Relaxed structures: amorphous SiO2/HfO2 with an oxide layer of 50% Tc and 50% Zr

Each slab has the added oxide between SiO2 below and HfO2 above. Learned potentials melted, quenched and relaxed it. DFT then relaxed only its middle, for up to 12 steps.

A slab (Hf24O118Si24Tc4Zr4), relaxed in r2SCAN:
174
Lattice="10.5 0 0 0 10.5 0 0 0 30" pbc="T T F"
O 6.755 5.609 5.013
O 3.919 6.022 5.003
O 9.316 6.219 5.021
O 10.026 8.776 5.019
O 8.464 3.611 5.188
O 1.366 6.71 5.186
O 8.96 0.891 5.402
Si 8.218 5.173 5.587
Si 10.4 7.28 5.587
O 2.693 2.35 5.7
Si 5.292 5.45 5.687
O 5.055 3.831 5.754
O 0.951 0.298 5.867
Si 9.948 10.167 5.87
Si 2.692 6.386 6.037
Si 8.991 2.382 6.106
O 4.995 1.237 6.394
Si 4.161 2.634 6.372
O 0.071 2.704 6.379
Si 1.38 1.749 6.465
O 3.12 7.67 6.931
O 5.299 9.043 7.006
O 2.547 5.173 7.131
O 5.401 6.365 7.053
O 8.339 5.241 7.205
O 10.437 7.407 7.218
O 9.418 9.768 7.368
Si 5.199 0.071 7.521
O 8.08 2.36 7.46
Si 4.609 7.704 7.589
O 3.86 3.095 7.894
O 1.715 1.569 8.029
O 6.625 0.3 8.228
Si 9.597 8.398 8.218
O 3.906 0.121 8.499
Si 3.162 4.442 8.458
O 8.208 7.57 8.487
Si 8.342 5.941 8.646
Si 7.516 1.562 8.726
Si 2.53 0.72 9.168
O 4.59 7.648 9.235
O 4.41 5.097 9.26
O 9.738 5.858 9.53
O 10.318 8.815 9.528
O 1.971 4.388 9.552
O 7.24 5.229 9.568
O 8.791 1.259 9.683
O 6.504 2.448 9.669
O 1.669 10.131 9.981
O 2.973 1.835 10.249
Si 4.455 6.374 10.248
Si 0.511 9.293 10.99
Si 2.091 4.929 11.088
O 3.053 6.276 11.084
Si 9.987 6.282 11.098
Si 7.111 5.401 11.171
Si 9.006 1.139 11.29
Si 6.405 2.451 11.272
O 5.711 6.228 11.298
O 0.064 7.717 11.52
O 9.783 10.285 11.558
Si 3.337 2.283 11.727
O 0.614 5.235 11.657
O 8.487 6.025 11.771
O 7.417 1.302 11.886
O 4.949 2.303 11.857
O 7.024 3.89 11.879
O 2.782 3.779 11.995
O 9.611 2.37 12.174
O 1.55 9.478 12.327
O 2.819 1.268 12.838
Si 2.032 10.496 13.45
Zr 8.364 2.855 13.703
O 6.785 6.609 13.706
O 0.956 7.452 14.223
O 6.56 2.264 14.346
O 0.847 0.615 14.385
O 3.014 5.747 14.456
O 3.041 9.784 14.505
O 7.239 9.152 14.783
O 2.403 3.079 14.903
O 4.766 7.944 14.924
O 8.818 1.3 15.006
O 8.987 4.216 14.998
Tc 6.427 7.605 14.993
Tc 1.907 6.648 15.297
Zr 6.874 0.803 15.572
O 9.092 7.317 15.611
O 4.791 4.081 15.81
O 4.355 1.291 15.893
Tc 3.634 2.898 16.018
Hf 0.069 0.919 16.103
O 0.928 5.615 16.376
O 6.654 6.606 16.446
O 2.71 7.746 16.396
Hf 3.583 9.697 16.379
O 9.484 9.745 16.626
O 5.652 9.829 16.741
Hf 9.658 4.477 16.807
O 0.226 2.791 16.874
O 1.78 0.048 16.973
Tc 9.257 8.051 17.116
O 7.226 1.709 17.236
O 2.916 3.078 17.601
O 0.456 8.144 17.933
O 9.357 6.346 17.976
O 8.048 4.249 18.053
O 7.796 8.339 18.064
O 3.531 9.301 18.49
O 10.412 0.93 18.583
Hf 6.876 6.154 18.558
O 5.577 4.544 18.727
Hf 6.038 9.754 18.727
O 5.197 1.201 18.768
Hf 6.668 2.744 18.84
O 0.31 4.47 18.802
O 5.574 7.729 18.886
Zr 1.22 2.588 18.954
Hf 1.38 9.768 18.981
Hf 1.044 6.461 19.116
O 2.96 5.912 19.317
O 7.616 0.07 19.595
O 2.242 0.869 19.693
O 1.94 8.092 20.029
O 8.1 2.72 20.2
O 2.839 3.106 20.186
O 7.796 5.873 20.232
Hf 3.96 7.909 20.185
Hf 9.256 0.884 20.302
Zr 9.215 4.527 20.284
Hf 4.187 4.586 20.26
Hf 4.029 1.28 20.363
O 4.953 9.775 20.643
O 0.069 2.671 20.69
O 5.366 2.836 20.736
O 0.085 9.915 20.673
O 0.109 6.088 20.758
O 5.061 6.296 20.855
O 4.062 1.015 22.413
O 9.312 1.02 22.411
O 4.066 4.516 22.414
O 9.315 4.521 22.413
O 4.068 8.021 22.416
O 9.319 8.013 22.414
O 1.337 1.015 22.607
O 6.586 1.016 22.61
O 1.341 4.516 22.609
O 6.59 4.517 22.608
O 1.346 8.015 22.608
O 6.593 8.014 22.61
Hf 0.223 2.766 22.895
Hf 5.472 2.767 22.897
Hf 0.225 6.266 22.898
Hf 5.476 6.265 22.898
Hf 0.225 9.764 22.894
Hf 5.474 9.764 22.898
Hf 2.808 1.014 23.996
Hf 8.057 1.016 23.995
Hf 2.808 4.513 23.998
Hf 8.06 4.516 23.997
Hf 2.812 8.014 23.999
Hf 8.062 8.015 23.998
O 1.659 2.763 24.424
O 4.099 2.765 24.366
O 6.91 2.767 24.425
O 9.35 2.768 24.363
O 1.662 6.266 24.427
O 4.103 6.263 24.367
O 6.913 6.265 24.427
O 9.354 6.265 24.369
O 1.661 9.764 24.423
O 4.103 9.766 24.371
O 6.912 9.764 24.424
O 9.352 9.768 24.362

A slab (Hf24O118Si24Tc4Zr4), relaxed in r2SCAN:
174
Lattice="10.5 0 0 0 10.5 0 0 0 31" pbc="T T F"
O 10.09 9.16 5.338
O 9.346 1.275 5.422
O 10.116 6.56 5.407
O 9.196 4.045 5.553
O 2.081 8.043 5.647
Si 0.441 7.893 5.919
O 7.469 5.895 6.088
Si 9.2 10.285 6.113
Si 9.087 5.543 6.198
O 4.703 9.292 6.237
O 7.614 9.796 6.21
Si 9.341 2.633 6.342
O 5.853 1.203 6.404
O 4.55 5.86 6.394
Si 3.198 8.731 6.719
Si 6.062 10.117 6.749
O 5.995 3.833 6.865
Si 6.083 5.442 6.861
O 0.166 2.857 7.245
Si 6.465 2.39 7.347
O 8.076 2.392 7.322
O 2.293 9.936 7.313
O 10.027 10.475 7.519
Si 3.392 6.002 7.595
O 0.282 7.858 7.56
O 1.754 5.787 7.662
O 9.614 5.577 7.775
O 3.493 7.612 7.872
Si 1.002 10.329 8.213
O 6.267 6.156 8.304
Si 0.398 6.431 8.371
O 6.15 9.936 8.365
O 3.85 4.76 8.565
O 1.461 1.271 8.794
Si 0.568 2.601 8.787
O 6.029 2.026 8.864
O 1.55 3.731 9.413
Si 6.395 0.578 9.503
O 9.708 2.554 9.632
O 0.848 9.479 9.569
Si 3.088 3.976 9.876
Si 6.406 5.937 9.867
O 7.951 0.51 9.951
O 0.269 6.539 9.958
O 6.323 4.365 10.302
O 3.712 2.565 10.399
O 7.83 6.419 10.48
O 5.297 6.907 10.558
Si 8.963 1.565 10.66
O 5.425 0.574 10.773
Si 0.564 9.868 11.113
O 3.055 4.87 11.243
O 10.162 0.703 11.342
Si 4.577 1.743 11.525
Si 0.137 7.059 11.506
O 8.064 2.564 11.569
O 10.213 8.603 11.64
Si 6.839 3.627 11.684
O 1.979 9.918 11.857
Si 5.269 7.571 12.043
Si 7.893 6.303 12.11
O 1.609 6.845 12.11
O 4.585 9.019 12.079
O 5.56 2.819 12.246
O 9.479 6.347 12.417
Si 2.793 5.81 12.523
O 7.325 4.862 12.623
O 6.803 7.427 12.647
O 3.794 0.934 12.698
O 4.184 6.651 12.839
Si 3.329 9.855 12.752
O 9.206 0.283 13.918
O 2.526 5.489 14.076
O 2.998 9.123 14.152
O 10.444 2.669 14.325
O 6.602 3.075 14.974
Zr 3.215 7.258 14.968
Tc 9.952 1.248 15.059
O 5.191 7.602 15.163
O 0.701 7.322 15.38
O 0.825 0.42 15.81
O 8.457 6.558 15.958
O 7.98 9.349 16.099
O 4.196 2.144 16.241
Tc 5.641 3.144 16.336
O 4.856 4.774 16.312
Zr 6.734 7.857 16.284
O 8.895 1.593 16.421
Tc 10.153 6.502 16.462
O 0.106 4.889 16.568
O 3.069 6.965 16.914
O 6.224 1.25 16.989
Hf 7.795 0.117 17.605
O 5.962 9.351 17.624
O 6.558 3.546 17.774
Zr 4.535 0.462 17.855
O 2.748 9.723 17.911
Zr 0.934 0.234 17.97
O 2.544 1.738 18.009
O 2.736 4.38 18.038
Hf 4.338 5.927 17.983
O 6.098 6.887 18.014
O 10.299 7.202 18.018
O 9.665 9.884 18.183
O 0.324 2.176 18.723
Tc 1.999 3.144 18.97
O 4.879 1.688 19.402
O 7.958 1.944 19.408
O 7.478 9.979 19.549
O 4.848 4.637 19.556
Hf 6.263 8.34 19.65
O 4.619 9.739 19.648
O 0.733 4.368 19.689
O 8.128 7.496 19.706
O 7.964 4.529 19.84
O 4.017 7.123 19.751
O 1.025 9.911 19.801
Hf 6.314 3.212 19.939
Hf 2.732 8.837 19.872
Hf 9.496 3.159 20.08
Hf 9.927 8.515 20.072
O 1.323 7.406 20.24
O 2.804 2.794 20.396
Hf 8.01 0.627 21.237
Hf 7.989 6.013 21.233
O 6.176 7.043 21.248
Hf 4.742 0.5 21.284
Hf 4.595 5.735 21.255
Hf 0.857 5.751 21.31
O 6.29 1.856 21.49
O 9.52 1.891 21.48
O 9.742 7.012 21.493
O 9.385 9.636 21.583
O 3.062 9.734 21.63
O 6.196 4.505 21.704
O 9.699 4.546 21.704
O 2.726 5.03 21.687
O 6.208 9.742 21.708
O 0.967 0.486 23.372
O 4.478 0.481 23.377
O 7.978 0.485 23.374
O 0.962 5.734 23.369
O 4.478 5.731 23.371
O 7.966 5.736 23.372
O 0.967 3.21 23.563
O 4.47 3.205 23.561
O 7.968 3.209 23.565
O 0.972 8.46 23.559
O 4.475 8.457 23.564
O 7.973 8.459 23.569
Hf 2.719 4.324 23.85
Hf 6.219 4.328 23.855
Hf 9.716 4.328 23.853
Hf 2.723 9.576 23.856
Hf 6.226 9.576 23.858
Hf 9.723 9.58 23.856
Hf 0.969 6.994 24.949
Hf 0.968 1.743 24.954
Hf 4.471 1.743 24.956
Hf 7.97 1.743 24.956
Hf 4.472 6.99 24.953
Hf 7.972 6.991 24.957
O 2.72 0.451 25.323
O 6.227 0.453 25.327
O 9.723 0.452 25.33
O 2.72 5.701 25.315
O 6.221 5.701 25.329
O 9.717 5.702 25.325
O 2.719 2.892 25.381
O 6.216 2.894 25.384
O 9.718 2.895 25.383
O 2.72 8.141 25.381
O 6.22 8.143 25.386
O 9.726 8.143 25.383

A slab (Hf24O118Si24Tc4Zr4), relaxed in r2SCAN:
174
Lattice="10.5 0 0 0 10.5 0 0 0 31" pbc="T T F"
O 8.869 8.301 5.347
O 10.175 5.834 5.468
O 0.759 0.532 5.605
O 6.502 7.397 5.594
O 6.655 10.052 5.597
O 6.299 2.237 5.734
O 0.396 3.266 5.65
O 8.28 4 5.749
O 0.887 8.255 5.909
Si 10.03 7.358 6.035
Si 7.415 8.677 5.992
Si 9.808 4.388 6.143
O 5.803 4.938 6.146
Si 6.811 3.659 6.34
Si 0.844 1.93 6.455
Si 6.358 0.833 6.578
Si 0.954 9.727 6.59
Si 6.037 6.415 6.79
O 2.39 1.992 7.018
O 4.859 0.7 7.295
O 2.43 9.941 7.258
O 4.779 7.23 7.432
O 7.738 0.859 7.477
O 9.678 7.114 7.598
O 7.6 8.695 7.634
O 10.159 9.803 7.612
Si 3.263 0.778 7.729
O 10.222 1.77 7.655
O 9.866 4.404 7.758
O 6.827 3.411 7.937
O 7.197 6.24 7.948
Si 9.21 0.554 8.124
Si 8.287 7.394 8.367
O 2.878 5.903 8.499
O 4.265 3.652 8.756
Si 3.914 7.117 8.775
O 1.618 3.743 8.877
Si 0.031 3.878 9.138
Si 5.853 3.419 9.208
O 3.25 0.89 9.327
Si 2.941 4.514 9.327
O 3.028 8.355 9.322
O 9.083 0.133 9.69
O 6.096 1.927 9.781
O 8.291 7.809 9.883
O 10.248 2.501 9.993
O 4.868 6.629 9.996
O 10.099 4.982 10.249
O 6.411 4.57 10.278
O 0.581 8.915 10.455
Si 2.169 8.592 10.702
Si 3.168 0.862 10.941
O 2.81 4.839 10.943
O 6.521 9.919 10.86
Si 9.882 9.918 10.941
Si 6.13 1.006 11.129
Si 5.845 5.983 11.09
Si 7.477 8.588 11.083
O 2.089 1.992 11.355
Si 0.47 2.087 11.399
O 2.737 9.9 11.436
O 4.59 1.125 11.648
O 6.653 7.309 11.641
O 2.481 7.349 11.666
O 10.45 0.631 11.842
Si 10.049 4.765 11.873
O 8.777 9.157 11.873
O 7.029 1.852 12.17
Si 2.255 5.825 12.169
O 0.036 3.281 12.388
O 8.541 4.939 12.387
O 5.499 5.174 12.435
O 0.643 5.785 12.438
Zr 6.963 3.806 12.682
O 2.915 5.508 13.593
O 2.8 0.412 14.592
O 6.885 3.834 14.596
O 1.499 3.783 15.586
Zr 3.287 5.31 15.552
O 5.045 6.151 15.562
O 8.424 8.71 15.638
O 4.97 9.683 15.667
Tc 3.467 10.338 16.02
Zr 6.335 4.793 16.172
O 4.44 3.86 16.629
O 7.835 6.214 16.679
O 2.469 9.092 16.705
O 1.141 1.314 16.839
Tc 0.808 2.953 16.938
O 2.407 6.415 16.882
O 9.56 3.081 17.013
Tc 8.276 7.87 17.065
O 3.721 1.191 17.159
O 6.837 3.233 17.365
O 9.253 0.16 17.809
O 9.776 7.768 17.835
O 6.286 0.826 17.875
Hf 5.03 2.517 18.1
O 7.025 8.555 18.09
Hf 8.116 1.767 18.161
O 1.541 3.632 18.323
Hf 2.497 7.625 18.44
O 4.092 9.056 18.93
O 6.08 5.165 19.068
O 1.351 9.142 19.227
Hf 5.978 9.926 19.321
O 1.229 6.284 19.498
O 4.035 3.463 19.602
O 3.816 6.534 19.623
Zr 10.046 10.393 19.589
O 9.386 2.117 19.658
O 6.74 2.842 19.82
O 4.567 0.912 19.863
O 1.286 1.067 19.933
O 8.103 6.3 19.935
O 7.736 0.368 19.973
Hf 2.834 10.225 20.17
Hf 10.03 5.605 20.303
Hf 2.672 4.893 20.355
Tc 6.81 4.742 20.533
O 9.317 8.832 20.628
O 0.68 4.088 20.811
O 6.213 8.626 20.941
O 8.452 4.106 21.045
Hf 8.046 1.905 21.333
Hf 4.519 2.287 21.441
Hf 4.423 7.455 21.417
Hf 1.135 2.263 21.538
Hf 8.025 7.713 21.494
O 3.166 8.873 21.52
O 5.711 4.003 21.704
O 2.833 3.429 21.776
O 6.413 6.229 21.807
O 2.86 0.983 21.912
O 9.857 1.095 21.93
O 6.254 1.207 22
O 3.068 6.027 21.952
O 9.714 6.406 21.981
O 1.063 2.208 23.602
O 4.566 2.203 23.601
O 8.071 2.207 23.606
O 1.067 7.458 23.614
O 4.569 7.453 23.611
O 8.074 7.456 23.61
O 1.07 4.931 23.81
O 4.566 4.927 23.8
O 8.071 4.93 23.805
O 1.07 10.178 23.802
O 4.571 10.176 23.796
O 8.075 10.178 23.799
Hf 2.821 0.793 24.081
Hf 6.322 0.794 24.085
Hf 9.822 0.797 24.088
Hf 2.819 6.045 24.097
Hf 6.319 6.044 24.091
Hf 9.82 6.047 24.098
Hf 1.068 3.455 25.192
Hf 4.567 3.456 25.187
Hf 8.069 3.458 25.192
Hf 1.071 8.712 25.197
Hf 4.572 8.71 25.191
Hf 8.073 8.71 25.192
O 2.816 2.162 25.553
O 6.318 2.163 25.558
O 9.819 2.165 25.562
O 2.82 4.604 25.625
O 6.315 4.604 25.615
O 9.818 4.607 25.624
O 2.821 7.417 25.568
O 6.324 7.414 25.562
O 9.82 7.417 25.572
O 2.824 9.859 25.615
O 6.322 9.856 25.613
O 9.822 9.861 25.62

A slab (Hf24O118Si24Tc4Zr4), relaxed in r2SCAN:
174
Lattice="10.5 0 0 0 10.5 0 0 0 31" pbc="T T F"
O 4.819 0.511 5.396
O 5.513 8.206 5.547
O 2.461 5.691 5.559
O 10.147 10.12 5.636
O 2.208 0.648 5.723
O 3.628 3.132 5.75
O 5.112 5.533 5.736
O 7.657 6.452 5.701
O 1.726 8.403 5.662
O 7.354 10.024 5.663
O 10.402 6.494 5.929
Si 5.764 9.775 5.991
Si 3.611 1.467 6.072
Si 6.106 6.777 6.139
Si 1.202 9.896 6.142
Si 3.704 4.766 6.162
Si 1.471 6.856 6.197
Si 8.765 9.824 6.48
Si 8.962 6.721 6.671
O 8.879 8.307 7.076
O 5.441 9.821 7.598
O 8.666 0.412 7.67
O 3.866 1.414 7.673
O 6.324 6.992 7.745
O 1.096 9.805 7.746
O 8.414 3.063 7.817
O 3.632 4.993 7.783
O 1.766 6.825 7.806
O 8.94 5.704 7.951
Si 5.03 0.634 8.489
O 6.371 1.542 8.54
Si 7.987 1.631 8.467
Si 3.048 6.274 8.627
Si 8.961 4.293 8.748
O 4.09 7.516 8.826
Si 5.584 7.947 8.777
O 1.001 1.441 9.104
O 0.04 3.918 9.108
Si 0.892 10.318 9.275
O 4.71 0.034 9.906
O 9.01 1.772 9.888
O 6.36 8.546 9.944
Si 0.176 2.521 9.96
O 9.965 9.947 9.996
O 8.173 4.529 10.113
O 2.814 5.736 10.093
O 1.978 9.685 10.243
O 7.358 0.055 10.346
Si 8.849 0.278 10.825
Si 5.907 9.985 10.957
O 0.508 2.342 11.494
O 6.944 2.921 11.623
Si 3.347 6.197 11.6
Si 7.934 4.202 11.72
O 4.978 6.27 11.691
O 2.79 7.728 11.674
Si 2.177 9.181 11.783
O 5.351 8.892 12.044
O 5.673 0.698 12.142
O 8.871 0.294 12.38
O 9.373 3.961 12.41
O 7.234 5.4 12.482
O 2.768 5.18 12.618
O 0.731 9.034 12.568
O 2.992 10.33 12.574
Si 6.071 2.16 12.796
Si 0.049 2.986 13.023
Si 5.912 6.138 13.048
O 4.761 2.886 13.251
Tc 4.589 9.81 13.484
O 1.327 3.461 13.772
O 6.442 7.462 13.804
Si 8.558 0.946 13.916
O 7.211 1.845 13.91
O 9.084 7.803 13.94
O 9.848 1.898 13.994
O 0.981 6.57 13.959
Tc 0.257 8.057 14.056
O 5.031 5.448 14.232
Zr 3.266 3.95 14.27
O 3.63 8.402 14.325
O 5.581 10.225 14.776
O 8.428 10.231 14.912
O 8.447 4.586 15.318
Zr 7.303 8.531 15.324
Hf 4.3 7.005 15.546
O 0.788 8.832 15.48
O 2.875 5.439 15.627
O 3.304 2.657 15.806
O 5.77 7.969 16.4
O 8.494 7.717 16.58
Tc 8.302 3.977 16.904
O 9.072 2.465 17.078
O 3.15 7.522 17.149
O 1.796 0.424 17.188
O 6.579 3.7 17.28
O 5.958 0.837 17.534
Hf 2.551 2.196 17.527
Zr 2.291 5.558 17.629
Hf 1.774 8.991 17.644
O 0.767 7.035 17.743
O 1.208 3.755 17.828
O 9.04 5.144 17.988
O 3.978 4.574 18.106
Zr 9.45 7.509 18.271
O 10.296 9.389 18.332
O 3.971 9.775 18.264
Tc 5.173 0.23 19.001
O 4.043 1.912 18.971
Hf 5.463 3.721 19.179
O 1.619 1.88 19.593
O 6.596 5.235 19.614
O 1.867 9.253 19.631
O 6.226 9.438 19.584
O 6.592 2.076 19.735
O 1.846 5.424 19.699
Hf 0.337 0.289 19.939
Hf 0.479 3.802 19.916
O 8.601 7.519 20.082
O 8.753 10.482 20.09
O 9.769 2.175 20.377
O 4.217 0.283 20.737
O 9.62 4.957 20.655
O 4.168 3.826 20.835
O 4.066 7.269 20.786
Hf 3.042 2 21.029
Hf 7.812 5.586 21.099
Hf 7.9 1.916 21.177
Hf 3.072 5.622 21.226
Hf 7.685 8.954 21.229
Hf 2.916 8.774 21.259
O 9.525 10.057 21.373
O 1.675 0.286 21.639
O 1.654 3.594 21.588
O 1.709 7.263 21.749
O 6.881 0.251 21.787
O 7.141 3.732 21.755
O 6.785 7.253 21.783
O 2.837 1.976 23.331
O 8.089 1.976 23.349
O 2.832 5.474 23.33
O 8.085 5.48 23.348
O 2.838 8.989 23.332
O 8.093 8.986 23.349
O 0.307 1.976 23.535
O 5.563 1.978 23.541
O 0.304 5.475 23.532
O 5.559 5.48 23.535
O 0.31 8.978 23.537
O 5.564 8.981 23.54
Hf 1.424 0.228 23.817
Hf 6.679 0.229 23.834
Hf 1.421 3.726 23.815
Hf 6.675 3.729 23.831
Hf 1.419 7.227 23.813
Hf 6.674 7.229 23.832
Hf 4.084 1.977 24.922
Hf 9.341 1.974 24.932
Hf 4.083 5.477 24.919
Hf 9.339 5.474 24.931
Hf 4.087 8.981 24.92
Hf 9.344 8.976 24.932
O 2.793 0.233 25.293
O 8.047 0.228 25.311
O 2.79 3.729 25.288
O 5.229 3.731 25.349
O 8.043 3.727 25.305
O 10.486 3.725 25.349
O 2.79 7.23 25.282
O 8.044 7.229 25.305
O 10.487 7.222 25.347
O 5.233 0.228 25.354
O 10.491 0.225 25.352
O 5.229 7.228 25.35

A slab (Hf24O118Si24Tc4Zr4), relaxed in r2SCAN:
174
Lattice="10.5 0 0 0 10.5 0 0 0 31" pbc="T T F"
O 3.666 2.724 5.429
O 3.032 5.545 5.353
O 1.016 7.548 5.387
O 10.329 9.98 5.578
O 8.821 7.913 5.654
O 4.324 0.111 5.814
O 6.169 8.656 5.778
O 1.853 0.997 5.96
O 6.963 6.157 6.017
Si 2.386 6.914 6.034
O 3.54 8.05 6.015
O 9.912 2.078 6.074
Si 3.625 4.202 6.119
Si 10.304 8.427 6.056
Si 3.38 1.358 6.281
Si 7.364 7.682 6.321
Si 0.332 0.782 6.396
Si 4.714 9.126 6.358
O 7.902 3.769 6.506
O 5.187 4.408 6.486
O 10.488 4.592 6.798
Si 9.413 3.357 6.941
Si 6.7 4.818 6.863
O 2.556 3.998 7.342
O 1.871 6.428 7.518
O 10.494 8.426 7.686
Si 1.29 4.928 7.754
O 3.558 1.579 7.888
O 7.48 7.823 7.92
O 0.295 0.471 8
O 4.841 9.188 7.96
O 9.469 2.91 8.502
O 6.757 5.049 8.475
Si 10.331 9.633 8.775
O 4.723 3.605 9.102
O 8.741 9.801 9.063
Si 4.152 2.079 9.298
O 1.16 4.459 9.273
Si 7.69 8.599 9.303
Si 5.023 9.856 9.434
O 5.309 0.954 9.499
Si 6.132 4.207 9.683
Si 8.927 2.978 10.015
O 6.37 9.196 9.975
O 7.329 3.19 10.074
O 0.507 9.231 10.185
O 0.425 6.602 10.348
O 8.201 7.532 10.395
O 3.76 9.547 10.415
O 3.204 2.017 10.61
Si 0.686 5.059 10.668
O 9.8 4.155 10.938
O 9.205 1.731 10.975
O 5.833 5.026 11.006
O 4.627 7.301 11.145
Si 0.569 7.965 11.212
Si 3.629 8.487 11.65
O 1.831 5 11.822
O 2.061 8.052 11.861
Si 5.517 6.248 11.993
Si 8.181 7.794 12.004
Si 2.833 1.991 12.201
O 1.233 2.049 12.309
O 9.834 7.79 12.284
O 6.981 6.761 12.55
O 7.761 9.227 12.545
Zr 9.907 2.438 12.7
O 3.459 3.32 12.897
Si 3.008 4.851 12.982
O 4.376 5.713 13.046
O 3.266 0.74 13.085
O 4.225 8.929 13.078
O 9.959 4.317 13.693
O 5.718 0.491 13.899
O 8.985 1.323 13.923
Si 4.257 10.304 13.982
Zr 7.576 10.428 14.091
O 2.183 5.307 14.352
O 10.336 6.848 14.633
Tc 0.398 5.291 14.81
O 1.425 2.918 15.382
O 3.839 10.01 15.5
O 7.576 3.604 15.717
O 7.747 9.513 15.752
O 4.092 3.344 15.854
O 0.556 9.564 15.98
O 0.056 4.871 16.366
Tc 2.647 2.937 16.595
O 0.667 7.159 17.079
O 5.773 0.931 17.175
O 2.757 1.375 17.34
O 8.312 1.548 17.306
Tc 7.633 3.188 17.344
Tc 0.58 8.778 17.455
Hf 4.219 10.317 17.488
Zr 7.332 10.201 17.596
O 2.274 4.077 17.831
O 6.095 3.726 17.955
O 8.894 4.15 18
O 5.702 9.044 18.044
O 2.231 9.231 18.031
O 9.414 9.22 18.03
O 7.571 2.644 19.743
O 0.56 7.955 19.703
O 7.538 10.442 19.703
O 4.008 10.476 19.657
O 0.52 2.702 19.819
O 4.017 2.69 19.795
O 0.52 5.171 19.875
O 4.039 5.166 19.888
O 3.992 7.97 19.942
O 7.54 7.966 19.913
O 7.504 5.141 19.978
O 0.547 10.411 19.975
Hf 2.277 3.879 20.139
Hf 5.751 3.892 20.156
Hf 9.303 3.899 20.191
Hf 5.756 8.99 20.21
Hf 2.271 9.105 20.255
Zr 9.312 9.09 20.257
Hf 4.036 1.305 21.312
Hf 7.531 1.296 21.324
Hf 0.531 1.343 21.363
Hf 0.54 6.489 21.365
Hf 4.01 6.493 21.389
Hf 7.531 6.511 21.401
O 2.294 2.42 21.596
O 5.8 2.407 21.577
O 9.254 2.42 21.621
O 9.341 7.631 21.643
O 2.218 7.645 21.66
O 5.771 7.601 21.669
O 5.774 10.376 21.738
O 2.268 5.112 21.809
O 5.747 5.108 21.841
O 9.303 5.124 21.839
O 2.383 10.4 21.814
O 9.193 10.399 21.818
O 0.524 1.026 23.501
O 4.031 1.028 23.496
O 7.534 1.022 23.505
O 0.52 6.273 23.501
O 4.03 6.272 23.498
O 7.526 6.272 23.501
O 0.525 3.748 23.69
O 7.525 3.744 23.69
O 4.027 3.751 23.691
O 0.529 9.001 23.693
O 4.033 9.003 23.681
O 7.535 8.998 23.693
Hf 2.275 4.869 23.983
Hf 5.779 4.869 23.985
Hf 9.274 4.867 23.983
Hf 2.282 10.12 23.979
Hf 5.785 10.12 23.98
Hf 9.281 10.121 23.99
Hf 0.527 2.284 25.082
Hf 4.029 2.285 25.08
Hf 7.527 2.284 25.086
Hf 0.526 7.534 25.082
Hf 4.029 7.537 25.075
Hf 7.528 7.532 25.083
O 2.283 0.996 25.447
O 5.779 0.997 25.449
O 2.276 6.248 25.447
O 9.282 0.995 25.462
O 2.276 3.437 25.51
O 5.777 3.438 25.514
O 9.275 3.436 25.511
O 5.779 6.247 25.453
O 9.276 6.244 25.453
O 2.282 8.687 25.504
O 5.777 8.688 25.505
O 9.279 8.685 25.518
